Relaxed structures from a DFT study of Si on C's site at the quadruple Shockley stacking fault (4,4) on (0001) in SiC (P63mc); 4H polytype

They can include metastable forms, forms that only their symmetry keeps from distorting, and reference structures, such as a clean host or a free molecule. Many lattices were held, and may come from another functional. Learned potentials proposed many of the starting structures, and made any amorphous part.

A periodic cell with the fault and a point defect at one site (143 C and 145 Si atoms), relaxed in r2SCAN:
288
Lattice="9.2277 -5.3276 0 0 10.6552 0 0 0 30.1986" pbc="T T T"
Si 4.613 -2.664 0
Si 7.689 -2.664 0
Si -0.001 0 0.001
Si 3.076 0 0
Si 6.151 0 -0.002
Si 1.538 2.664 0
Si 4.613 2.664 0
Si 7.689 2.664 0
Si -0.001 5.327 0
Si 3.075 5.328 -0.002
Si 6.151 5.328 0
Si 1.537 7.991 0
C 4.613 -2.664 1.889
C 7.689 -2.664 1.89
C 0 0 1.891
C 3.076 0 1.89
C 6.151 0 1.887
C 1.538 2.664 1.89
C 4.614 2.664 1.889
C 7.689 2.663 1.89
C 0 5.327 1.889
C 3.075 5.327 1.887
C 6.151 5.328 1.89
C 1.537 7.991 1.89
Si 6.15 -3.551 2.513
Si 1.538 -0.889 2.512
Si 4.615 -0.887 2.511
Si 7.688 -0.887 2.511
Si 0 1.776 2.512
Si 3.077 1.776 2.513
Si 6.151 1.774 2.511
Si 1.539 4.44 2.511
Si 4.612 4.44 2.511
Si 7.689 4.439 2.512
Si 0 7.102 2.513
Si 3.076 7.102 2.511
C 6.15 -3.552 4.397
C 1.54 -0.89 4.396
C 4.617 -0.888 4.394
C 7.687 -0.886 4.394
C 0 1.778 4.396
C 3.077 1.776 4.397
C 6.15 1.772 4.394
C 1.54 4.442 4.394
C 4.61 4.44 4.394
C 7.687 4.438 4.396
C 0 7.101 4.397
C 3.077 7.099 4.394
Si 7.687 -4.439 5.023
Si 3.084 -1.781 5.018
Si 6.153 -1.776 5.03
Si 1.54 0.888 5.023
Si 4.613 0.886 5.03
Si 7.689 0.889 5.03
Si 6.143 3.546 5.018
Si 0 3.56 5.018
Si 3.074 3.551 5.03
Si 1.539 6.216 5.03
Si 4.614 6.214 5.03
Si 0 8.876 5.023
C 7.688 -4.44 6.912
C 6.155 -1.777 6.923
C 1.539 0.888 6.912
C 4.611 0.884 6.923
C 7.688 0.891 6.923
C 6.134 3.541 6.9
C 0 3.571 6.9
C 3.072 3.551 6.923
C 1.539 6.218 6.923
C 4.616 6.211 6.923
C 0 8.877 6.913
C 3.093 8.868 6.9
Si 1.561 -0.902 7.508
Si 4.617 -0.892 7.547
Si 7.69 -0.884 7.547
Si 0 1.802 7.508
Si 3.074 1.774 7.549
Si 6.147 1.773 7.547
Si 1.537 4.444 7.547
Si 4.61 4.436 7.547
Si 7.666 4.425 7.508
Si 0 7.104 7.549
Si 3.08 7.101 7.547
Si 6.153 7.102 7.549
C 4.617 -0.892 9.437
C 7.69 -0.884 9.437
C 0 1.821 9.374
C 3.076 1.775 9.44
C 6.148 1.773 9.437
C 1.537 4.443 9.437
C 4.61 4.436 9.437
C 7.65 4.416 9.374
C 0 7.103 9.44
C 3.08 7.101 9.437
C 6.152 7.102 9.44
C 1.577 9.743 9.374
Si 0 10.654 9.807
Si 7.685 -2.659 10.065
Si 3.083 0 10.065
Si 6.151 -0.001 10.068
Si 1.542 2.668 10.065
Si 4.614 2.663 10.072
Si 7.687 2.656 10.065
Si 0 5.326 10.071
Si 3.076 5.327 10.068
Si 6.145 5.328 10.065
Si 1.54 7.984 10.065
Si 4.613 7.991 10.071
C 4.608 -2.661 11.963
C 7.652 -2.602 11.963
Si 0 -0.001 11.956
C 3.149 0 11.963
C 6.152 -0.001 11.96
C 7.654 2.599 11.963
C 1.575 2.726 11.963
C 4.62 2.666 11.963
C 0 5.32 11.963
C 3.076 5.327 11.96
C 6.078 5.328 11.963
C 1.573 7.926 11.963
Si 3.076 -1.777 12.596
Si 6.125 -1.748 12.593
Si 7.678 0.85 12.593
Si 4.652 0.895 12.593
Si 0 3.551 12.596
Si 3.102 3.58 12.593
Si 6.151 3.55 12.596
Si 1.55 6.177 12.593
Si 4.575 6.223 12.593
Si 1.746 1.008 12.681
Si 7.481 6.335 12.681
Si 0 8.638 12.681
C 7.65 -4.418 14.549
C 3.073 -1.775 14.485
C 6.141 -1.773 14.488
C 1.577 0.91 14.549
C 4.622 0.894 14.488
C 7.691 0.876 14.488
C 0 3.548 14.485
C 3.086 3.555 14.488
C 6.154 3.552 14.485
C 1.536 6.204 14.488
C 4.605 6.222 14.488
C 0 8.833 14.549
Si 1.542 -0.891 15.125
Si 4.61 -0.881 15.121
Si 7.685 -0.895 15.121
Si 0 1.78 15.125
Si 6.16 1.774 15.121
Si 1.543 4.432 15.121
Si 4.617 4.446 15.121
Si 7.686 4.437 15.125
Si 3.067 7.102 15.121
Si 6.125 -3.537 15.157
Si 3.103 1.791 15.157
Si 0 7.072 15.157
C 6.137 -3.544 17.037
C 1.538 -0.888 17.017
C 4.61 -0.884 17.014
C 7.687 -0.893 17.014
C 0 1.775 17.017
C 3.091 1.784 17.037
C 6.157 1.776 17.014
C 1.54 4.434 17.014
C 4.617 4.444 17.014
C 7.689 4.439 17.017
C 0 7.086 17.037
C 3.07 7.103 17.014
Si 7.686 -4.438 17.639
Si 3.074 -1.776 17.639
Si 6.146 -1.771 17.647
Si 1.541 0.889 17.639
Si 4.621 0.89 17.647
Si 7.688 0.88 17.647
Si 0 3.549 17.639
Si 3.081 3.556 17.647
Si 6.153 3.552 17.639
Si 1.539 6.208 17.647
Si 4.606 6.217 17.647
Si 0 8.875 17.639
C 7.689 -4.439 19.524
C 3.075 -1.776 19.524
C 6.15 -1.773 19.53
C 1.539 0.888 19.524
C 4.617 0.887 19.53
C 7.687 0.885 19.53
C 0 3.551 19.524
C 3.077 3.555 19.53
C 6.152 3.552 19.524
C 1.54 6.212 19.53
C 4.61 6.215 19.53
C 0 8.878 19.524
Si 0 0 20.148
Si 4.612 -2.663 20.152
Si 7.689 -2.664 20.15
Si 3.076 0 20.15
Si 6.152 0 20.158
Si 1.538 2.664 20.15
Si 4.615 2.664 20.152
Si 7.689 2.663 20.15
Si 0 5.326 20.152
Si 3.076 5.327 20.158
Si 6.151 5.328 20.15
Si 1.538 7.99 20.15
C 4.613 -2.663 22.036
C 7.689 -2.664 22.035
C 0 0 22.034
C 3.075 0 22.035
C 6.151 0 22.04
C 1.538 2.664 22.035
C 4.614 2.664 22.036
C 7.689 2.664 22.035
C 0 5.327 22.036
C 3.075 5.328 22.04
C 6.151 5.328 22.035
C 1.537 7.992 22.035
Si 6.151 -3.551 22.659
Si 1.537 -0.888 22.659
Si 4.613 -0.888 22.661
Si 7.689 -0.888 22.661
Si 0 1.776 22.659
Si 3.076 1.776 22.66
Si 6.152 1.776 22.661
Si 1.537 4.439 22.661
Si 4.614 4.44 22.661
Si 7.69 4.44 22.659
Si -0.001 7.103 22.66
Si 3.075 7.104 22.661
C 6.151 -3.551 24.544
C 1.537 -0.887 24.543
C 4.613 -0.888 24.545
C 7.689 -0.888 24.545
C -0.001 1.776 24.543
C 3.075 1.776 24.544
C 6.152 1.777 24.544
C 1.537 4.439 24.545
C 4.614 4.44 24.545
C 7.689 4.44 24.543
C -0.001 7.104 24.544
C 3.075 7.104 24.545
Si 7.689 -4.439 25.173
Si 3.075 -1.775 25.173
Si 6.151 -1.776 25.173
Si 1.537 0.888 25.173
Si 4.613 0.888 25.173
Si 7.689 0.888 25.173
Si -0.001 3.551 25.174
Si 3.076 3.552 25.173
Si 6.152 3.552 25.173
Si 1.537 6.216 25.173
Si 4.613 6.216 25.173
Si -0.001 8.88 25.173
C 7.689 -4.439 27.063
C 3.075 -1.775 27.063
C 6.151 -1.776 27.063
C 1.537 0.888 27.063
C 4.613 0.888 27.063
C 7.689 0.888 27.063
C -0.001 3.551 27.063
C 3.076 3.552 27.063
C 6.152 3.552 27.063
C 1.537 6.216 27.063
C 4.613 6.216 27.063
C -0.001 8.88 27.063
Si 6.151 -3.552 27.685
Si 1.537 -0.888 27.686
Si 4.613 -0.888 27.685
Si 7.689 -0.888 27.685
Si -0.001 1.776 27.686
Si 3.075 1.776 27.685
Si 6.151 1.776 27.685
Si 1.537 4.44 27.685
Si 4.614 4.44 27.685
Si 7.689 4.44 27.686
Si -0.001 7.104 27.685
Si 3.075 7.104 27.685
C 6.151 -3.552 29.569
C 1.537 -0.888 29.569
C 4.613 -0.888 29.568
C 7.689 -0.888 29.568
C 0 1.776 29.569
C 3.075 1.776 29.569
C 6.151 1.776 29.568
C 1.537 4.439 29.568
C 4.614 4.44 29.568
C 7.689 4.44 29.569
C 0 7.103 29.569
C 3.075 7.104 29.568

A periodic cell with the fault and a point defect at one site (143 C and 145 Si atoms), relaxed in r2SCAN:
288
Lattice="9.2277 -5.3276 0 0 10.6552 0 0 0 30.1986" pbc="T T T"
Si 7.65 -2.658 0.01
Si 0.001 0.001 0.02
Si 6.151 0.001 0.02
Si 9.203 0.031 0.01
Si 7.729 2.67 0.01
Si 3.076 5.327 0.02
Si 6.176 5.359 0.01
Si 1.523 7.955 0.01
Si 4.629 7.955 0.01
Si 3.076 -0.238 0.096
Si 1.332 2.783 0.096
Si 4.82 2.783 0.096
C 7.68 -2.66 1.91
C 0.007 0.004 1.917
C 6.146 0.004 1.917
C 9.221 0.007 1.91
C 7.7 2.667 1.91
C 3.076 5.32 1.917
C 6.16 5.335 1.91
C 1.536 7.981 1.91
C 4.616 7.982 1.91
C 3.076 -0.046 1.967
C 1.499 2.687 1.967
C 4.654 2.687 1.967
Si 6.152 -3.552 2.543
Si 7.686 -0.885 2.538
Si 3.076 1.776 2.516
Si 7.694 4.442 2.538
Si 0 7.104 2.543
Si 3.076 7.099 2.538
Si 9.209 -3.551 2.561
Si 4.623 -0.904 2.561
Si 6.171 1.777 2.561
Si 1.528 4.456 2.561
Si 4.624 4.456 2.561
Si 1.529 9.751 2.561
C 6.152 -3.551 4.429
C 9.219 -3.555 4.439
C 4.622 -0.893 4.439
C 7.692 -0.888 4.426
C 3.076 1.776 4.414
C 6.161 1.772 4.439
C 1.537 4.449 4.439
C 4.616 4.449 4.439
C 7.689 4.439 4.426
C 0.001 7.104 4.429
C 3.076 7.105 4.426
C 1.531 9.762 4.439
Si 3.076 -1.777 5.061
Si 6.157 -1.778 5.065
Si 1.538 0.888 5.056
Si 4.615 0.888 5.056
Si 7.695 0.885 5.065
Si 9.223 3.55 5.065
Si 0 3.552 5.061
Si 3.076 3.552 5.056
Si 6.153 3.552 5.061
Si 1.539 6.221 5.065
Si 4.614 6.221 5.065
Si 7.686 6.212 5.065
C 1.539 0.889 6.947
C 4.614 0.889 6.947
C 3.077 3.551 6.947
C 3.076 -1.776 6.951
C 6.155 -1.777 6.953
C 7.693 0.886 6.953
C 0.001 3.552 6.951
C 6.153 3.552 6.951
C 9.225 3.551 6.953
C 1.539 6.219 6.953
C 4.614 6.219 6.953
C 7.688 6.214 6.953
Si 6.152 -3.551 7.577
Si 1.538 -0.888 7.572
Si 4.615 -0.887 7.572
Si 7.692 -0.889 7.576
Si 0 1.775 7.572
Si 3.077 1.776 7.572
Si 6.153 1.775 7.572
Si 1.539 4.44 7.572
Si 4.614 4.44 7.572
Si 7.689 4.439 7.576
Si 0.001 7.104 7.577
Si 3.076 7.105 7.576
C 6.153 -3.552 9.46
C 1.538 -0.887 9.456
C 4.615 -0.887 9.456
C 7.691 -0.888 9.459
C 0.001 1.776 9.456
C 3.077 1.776 9.456
C 6.152 1.776 9.456
C 1.539 4.44 9.456
C 4.614 4.44 9.456
C 7.69 4.44 9.459
C 0.001 7.104 9.46
C 3.077 7.104 9.459
Si 4.615 -2.663 10.083
Si 7.691 -2.664 10.083
Si 0.001 0 10.082
Si 3.077 0 10.081
Si 6.153 0 10.082
Si 1.539 2.664 10.081
Si 4.615 2.664 10.081
Si 7.69 2.664 10.083
Si 0.001 5.327 10.083
Si 3.077 5.328 10.082
Si 6.152 5.327 10.083
Si 1.539 7.992 10.083
C 4.615 -2.663 11.967
C 7.691 -2.664 11.967
C 0.001 0 11.967
C 3.077 0 11.966
C 6.153 0 11.967
C 1.539 2.664 11.966
C 4.615 2.664 11.966
C 7.69 2.664 11.967
C 0.001 5.328 11.967
C 3.077 5.328 11.967
C 6.152 5.328 11.967
C 1.539 7.992 11.967
Si 7.691 -4.44 12.591
Si 3.077 -1.775 12.591
Si 6.153 -1.776 12.591
Si 1.539 0.888 12.59
Si 4.615 0.888 12.59
Si 7.691 0.888 12.591
Si 0.001 3.552 12.591
Si 3.077 3.552 12.59
Si 6.152 3.552 12.591
Si 1.539 6.216 12.591
Si 4.615 6.216 12.591
Si 0.001 8.88 12.591
C 7.691 -4.439 14.475
C 3.077 -1.776 14.475
C 6.153 -1.776 14.475
C 1.539 0.888 14.474
C 4.615 0.888 14.474
C 7.691 0.888 14.475
C 0.001 3.552 14.475
C 3.077 3.552 14.474
C 6.153 3.552 14.475
C 1.539 6.216 14.475
C 4.615 6.216 14.475
C 0.001 8.88 14.475
Si 6.153 -3.551 15.104
Si 1.539 -0.888 15.104
Si 4.615 -0.888 15.104
Si 7.691 -0.888 15.104
Si 0.001 1.776 15.104
Si 3.077 1.776 15.104
Si 6.152 1.776 15.104
Si 1.539 4.44 15.104
Si 4.614 4.44 15.104
Si 7.691 4.44 15.104
Si 0.001 7.104 15.104
Si 3.077 7.104 15.104
C 6.152 -3.551 16.994
C 1.539 -0.888 16.994
C 4.614 -0.888 16.994
C 7.69 -0.888 16.994
C 0.001 1.776 16.994
C 3.076 1.776 16.994
C 6.152 1.776 16.994
C 1.538 4.44 16.994
C 4.614 4.44 16.994
C 7.69 4.44 16.994
C 0.001 7.104 16.994
C 3.076 7.104 16.994
Si 7.691 -4.439 17.616
Si 3.076 -1.776 17.617
Si 6.152 -1.775 17.616
Si 1.539 0.888 17.616
Si 4.614 0.888 17.616
Si 7.69 0.888 17.616
Si 0.001 3.552 17.617
Si 3.076 3.552 17.616
Si 6.152 3.552 17.617
Si 1.538 6.215 17.616
Si 4.614 6.215 17.616
Si 0.001 8.88 17.616
C 7.69 -4.439 19.5
C 3.076 -1.776 19.501
C 6.151 -1.776 19.5
C 1.538 0.888 19.501
C 4.614 0.888 19.501
C 7.689 0.889 19.5
C 0 3.552 19.501
C 3.076 3.552 19.501
C 6.153 3.552 19.501
C 1.538 6.215 19.5
C 4.614 6.215 19.5
C 0.001 8.88 19.5
Si 7.688 -2.663 20.125
Si 0 0 20.126
Si 3.076 0 20.125
Si 6.152 0 20.126
Si 9.226 0.001 20.125
Si 1.538 2.664 20.125
Si 4.614 2.664 20.125
Si 7.691 2.665 20.125
Si 3.076 5.328 20.126
Si 6.154 5.329 20.125
Si 1.538 7.99 20.125
Si 4.614 7.99 20.125
C 7.686 -2.661 22.009
C 0 0 22.011
C 3.076 -0.001 22.01
C 6.151 0 22.011
C 9.224 0.002 22.009
C 1.537 2.665 22.01
C 4.615 2.665 22.01
C 7.693 2.666 22.009
C 3.076 5.328 22.011
C 6.155 5.33 22.009
C 1.538 7.988 22.009
C 4.614 7.988 22.009
Si 6.152 -3.551 22.639
Si 9.222 -3.548 22.63
Si 4.614 -0.894 22.63
Si 7.689 -0.887 22.639
Si 3.076 1.776 22.633
Si 6.157 1.779 22.63
Si 1.533 4.443 22.63
Si 4.619 4.443 22.63
Si 7.691 4.441 22.639
Si 0 7.104 22.639
Si 3.076 7.102 22.639
Si 1.538 9.762 22.63
C 6.152 -3.552 24.526
C 9.216 -3.546 24.51
C 4.615 -0.9 24.51
C 7.689 -0.887 24.527
C 3.076 1.776 24.522
C 6.163 1.781 24.51
C 1.528 4.447 24.51
C 4.624 4.447 24.51
C 7.69 4.44 24.527
C 0 7.104 24.526
C 3.076 7.103 24.527
C 1.536 9.755 24.51
Si 1.513 0.874 25.117
Si 4.639 0.874 25.117
Si 3.076 3.581 25.117
Si 3.076 -1.777 25.156
Si 6.153 -1.778 25.158
Si 9.227 -1.775 25.156
Si 7.692 0.888 25.158
Si 9.226 3.55 25.158
Si 6.152 3.552 25.156
Si 1.537 6.218 25.158
Si 4.615 6.218 25.158
Si 7.687 6.215 25.158
C 1.498 0.865 26.989
C 4.653 0.865 26.989
C 3.076 3.598 26.989
C 3.076 -1.777 27.054
C 6.154 -1.778 27.053
C 9.227 -1.775 27.054
C 7.693 0.887 27.053
C 9.225 3.549 27.053
C 6.152 3.552 27.054
C 1.537 6.219 27.053
C 4.615 6.219 27.053
C 7.686 6.215 27.053
Si 3.076 1.776 27.406
Si 6.152 -3.551 27.681
Si 9.221 -3.55 27.679
Si 4.615 -0.894 27.679
Si 7.687 -0.886 27.685
Si 6.158 1.778 27.679
Si 1.533 4.445 27.679
Si 4.618 4.445 27.679
Si 7.692 4.441 27.685
Si 0 7.104 27.681
Si 3.076 7.101 27.685
Si 1.536 9.761 27.679
C 6.152 -3.552 29.568
C 9.155 -3.551 29.575
C 4.65 -0.951 29.575
C 7.684 -0.884 29.577
Si 3.076 1.776 29.553
C 6.225 1.777 29.575
C 7.696 4.443 29.578
C 1.501 4.502 29.575
C 4.651 4.503 29.575
C 0 7.104 29.568
C 3.076 7.096 29.577
C 1.502 9.704 29.575

A periodic cell with the fault and a point defect at one site (143 C and 145 Si atoms), relaxed in r2SCAN:
288
Lattice="9.2277 -5.3276 0 0 10.6552 0 0 0 30.1986" pbc="T T T"
Si 4.62 -2.667 0.004
Si 6.152 0 0
Si 4.609 2.661 0.004
Si 0.001 5.335 0.004
Si 3.077 5.328 0
C 4.624 -2.669 1.901
C 7.661 -2.597 1.899
Si 0.001 0 1.903
C 3.149 -0.007 1.9
C 6.153 0 1.897
C 7.648 2.605 1.899
C 1.568 2.731 1.899
C 4.605 2.659 1.901
C 0.001 5.339 1.901
C 3.077 5.328 1.897
C 6.08 5.321 1.899
C 1.581 7.933 1.899
Si 6.158 -3.554 2.528
Si 4.654 -0.899 2.53
Si 7.681 -0.848 2.53
Si 6.123 1.748 2.53
Si 3.071 1.773 2.528
Si 4.575 4.429 2.53
Si 1.549 4.48 2.53
Si 0.001 7.11 2.528
Si 3.106 7.075 2.53
Si 1.748 -1.008 2.624
Si 0.001 2.017 2.624
Si 7.481 4.319 2.624
C 6.157 -3.553 4.419
C 4.624 -0.895 4.424
C 7.693 -0.876 4.424
C 3.073 1.774 4.419
C 6.142 1.772 4.424
C 4.605 4.433 4.424
C 1.537 4.452 4.424
C 0.001 7.109 4.419
C 3.088 7.1 4.424
C 1.578 -0.91 4.488
C 0.001 1.822 4.488
C 7.651 4.417 4.488
Si 7.687 -4.437 5.064
Si 3.105 -1.791 5.095
Si 6.162 -1.775 5.057
Si 1.543 0.891 5.064
Si 4.611 0.881 5.057
Si 7.686 0.896 5.057
Si 6.125 3.536 5.095
Si 0.001 3.585 5.095
Si 3.068 3.553 5.057
Si 1.544 6.224 5.057
Si 4.619 6.208 5.057
Si 0.001 8.875 5.064
C 7.691 -4.439 6.955
C 3.092 -1.784 6.974
C 6.159 -1.776 6.951
C 1.539 0.888 6.955
C 4.611 0.884 6.951
C 7.688 0.894 6.951
C 6.137 3.543 6.974
C 0.001 3.57 6.974
C 3.071 3.552 6.951
C 1.541 6.221 6.951
C 4.618 6.211 6.951
C 0.001 8.88 6.954
Si 6.154 -3.552 7.576
Si 1.543 -0.89 7.577
Si 4.622 -0.89 7.584
Si 7.689 -0.88 7.584
Si 0.001 1.781 7.577
Si 3.075 1.776 7.576
Si 6.147 1.771 7.584
Si 1.541 4.448 7.584
Si 4.607 4.438 7.584
Si 7.687 4.438 7.577
Si 0.001 7.106 7.576
Si 3.083 7.099 7.584
C 6.153 -3.551 9.461
C 1.54 -0.888 9.461
C 4.618 -0.887 9.467
C 7.688 -0.885 9.467
C 0.001 1.778 9.461
C 3.077 1.776 9.461
C 6.151 1.773 9.467
C 1.541 4.443 9.467
C 4.611 4.441 9.467
C 7.69 4.44 9.461
C 0.001 7.104 9.461
C 3.078 7.101 9.467
Si 4.616 -2.664 10.089
Si 7.69 -2.663 10.087
Si 0.001 0.001 10.086
Si 3.077 0 10.087
Si 6.153 0 10.095
Si 1.539 2.665 10.087
Si 4.614 2.664 10.089
Si 7.69 2.664 10.087
Si 0.001 5.329 10.089
Si 3.077 5.328 10.095
Si 6.152 5.328 10.087
Si 1.539 7.991 10.087
C 4.615 -2.664 11.973
C 7.69 -2.663 11.972
C 0.001 0.001 11.971
C 3.077 0.001 11.972
C 6.152 0.001 11.977
C 1.539 2.664 11.972
C 4.614 2.664 11.973
C 7.69 2.664 11.972
C 0.001 5.329 11.973
C 3.076 5.328 11.977
C 6.152 5.328 11.972
C 1.539 7.992 11.972
Si 7.69 -4.439 12.596
Si 3.077 -1.775 12.596
Si 6.153 -1.776 12.598
Si 1.538 0.888 12.596
Si 4.614 0.888 12.598
Si 7.691 0.889 12.598
Si 0.001 3.552 12.596
Si 3.076 3.552 12.598
Si 6.152 3.552 12.596
Si 1.538 6.216 12.598
Si 4.615 6.216 12.598
Si 0.001 8.88 12.596
C 7.69 -4.439 14.48
C 3.076 -1.775 14.48
C 6.152 -1.776 14.481
C 1.538 0.888 14.48
C 4.614 0.888 14.481
C 7.69 0.889 14.481
C 0 3.552 14.48
C 3.076 3.552 14.481
C 6.152 3.552 14.48
C 1.538 6.216 14.481
C 4.615 6.216 14.481
C 0 8.88 14.48
Si 6.152 -3.552 15.11
Si 1.538 -0.888 15.109
Si 4.614 -0.888 15.11
Si 7.69 -0.888 15.11
Si 0 1.776 15.109
Si 3.076 1.776 15.11
Si 6.152 1.776 15.11
Si 1.538 4.44 15.11
Si 4.614 4.44 15.11
Si 7.69 4.44 15.109
Si 0 7.104 15.11
Si 3.076 7.104 15.11
C 6.152 -3.552 16.999
C 1.538 -0.888 16.999
C 4.614 -0.888 16.999
C 7.69 -0.888 16.999
C 0 1.776 16.999
C 3.075 1.776 16.999
C 6.151 1.776 16.999
C 1.538 4.44 16.999
C 4.614 4.44 16.999
C 7.69 4.44 16.999
C 0 7.104 16.999
C 3.076 7.104 16.999
Si 7.69 -4.44 17.622
Si 3.076 -1.776 17.622
Si 6.152 -1.776 17.622
Si 1.538 0.888 17.622
Si 4.613 0.888 17.622
Si 7.69 0.888 17.622
Si 0 3.552 17.622
Si 3.076 3.552 17.622
Si 6.152 3.552 17.622
Si 1.538 6.216 17.622
Si 4.614 6.216 17.622
Si 0 8.88 17.622
C 7.689 -4.44 19.506
C 3.075 -1.776 19.506
C 6.151 -1.776 19.505
C 1.538 0.888 19.506
C 4.613 0.888 19.505
C 7.69 0.888 19.505
C 0 3.551 19.506
C 3.076 3.552 19.505
C 6.152 3.552 19.506
C 1.537 6.216 19.505
C 4.614 6.216 19.505
C 0 8.879 19.506
Si 4.613 -2.664 20.131
Si 7.689 -2.664 20.131
Si 0 0 20.132
Si 3.076 0 20.131
Si 6.151 0 20.129
Si 1.538 2.664 20.131
Si 4.614 2.664 20.131
Si 7.69 2.663 20.131
Si 0 5.327 20.131
Si 3.076 5.328 20.129
Si 6.151 5.328 20.131
Si 1.538 7.991 20.131
C 4.613 -2.664 22.015
C 7.689 -2.664 22.016
C 0 0 22.016
C 3.076 0 22.016
C 6.152 0 22.012
C 1.538 2.664 22.016
C 4.614 2.664 22.015
C 7.69 2.663 22.016
C 0 5.327 22.015
C 3.076 5.327 22.012
C 6.151 5.328 22.016
C 1.538 7.991 22.016
Si 6.15 -3.551 22.64
Si 1.538 -0.888 22.64
Si 4.615 -0.887 22.639
Si 7.688 -0.887 22.639
Si 0 1.777 22.639
Si 3.077 1.776 22.64
Si 6.152 1.774 22.639
Si 1.539 4.441 22.639
Si 4.612 4.44 22.639
Si 7.689 4.439 22.639
Si 0 7.102 22.64
Si 3.076 7.101 22.639
C 6.15 -3.551 24.524
C 1.54 -0.889 24.523
C 4.618 -0.887 24.523
C 7.687 -0.885 24.523
C 0 1.779 24.523
C 3.078 1.777 24.524
C 6.151 1.772 24.523
C 1.541 4.443 24.523
C 4.61 4.44 24.523
C 7.688 4.438 24.523
C 0 7.102 24.524
C 3.077 7.1 24.523
Si 7.688 -4.438 25.149
Si 3.084 -1.781 25.145
Si 1.54 0.889 25.149
Si 6.144 3.547 25.145
Si 0 3.561 25.145
Si 0 8.877 25.149
Si 6.154 -1.776 25.158
Si 4.613 0.887 25.158
Si 7.689 0.889 25.158
Si 3.074 3.552 25.158
Si 1.539 6.217 25.158
Si 4.615 6.214 25.158
C 7.689 -4.439 27.037
C 3.094 -1.786 27.027
C 1.54 0.889 27.037
C 6.134 3.542 27.027
C 0 3.572 27.027
C 0 8.878 27.037
C 6.157 -1.777 27.052
C 4.611 0.885 27.052
C 7.689 0.893 27.052
C 3.072 3.551 27.052
C 1.54 6.22 27.052
C 4.617 6.212 27.052
Si 1.561 -0.901 27.631
Si 0 1.802 27.632
Si 7.667 4.427 27.631
Si 6.156 -3.554 27.678
Si 4.618 -0.892 27.674
Si 7.692 -0.882 27.674
Si 3.073 1.774 27.678
Si 6.146 1.775 27.674
Si 1.537 4.446 27.674
Si 4.61 4.436 27.674
Si 0 7.108 27.678
Si 3.082 7.102 27.674
C 1.576 -0.909 29.495
C 0.001 1.82 29.495
C 7.653 4.418 29.495
C 6.159 -3.555 29.572
C 4.62 -0.893 29.563
C 7.693 -0.88 29.563
C 3.07 1.773 29.572
C 6.145 1.774 29.563
C 1.536 4.448 29.562
C 4.609 4.434 29.563
C 0.001 7.111 29.572
C 3.084 7.102 29.563
Si 0.001 0 29.939
Si 7.696 -2.654 30.195
Si 3.082 -0.009 30.195
Si 1.534 2.674 30.195
Si 7.68 2.664 30.195
Si 6.147 5.319 30.195
Si 1.549 7.992 30.195
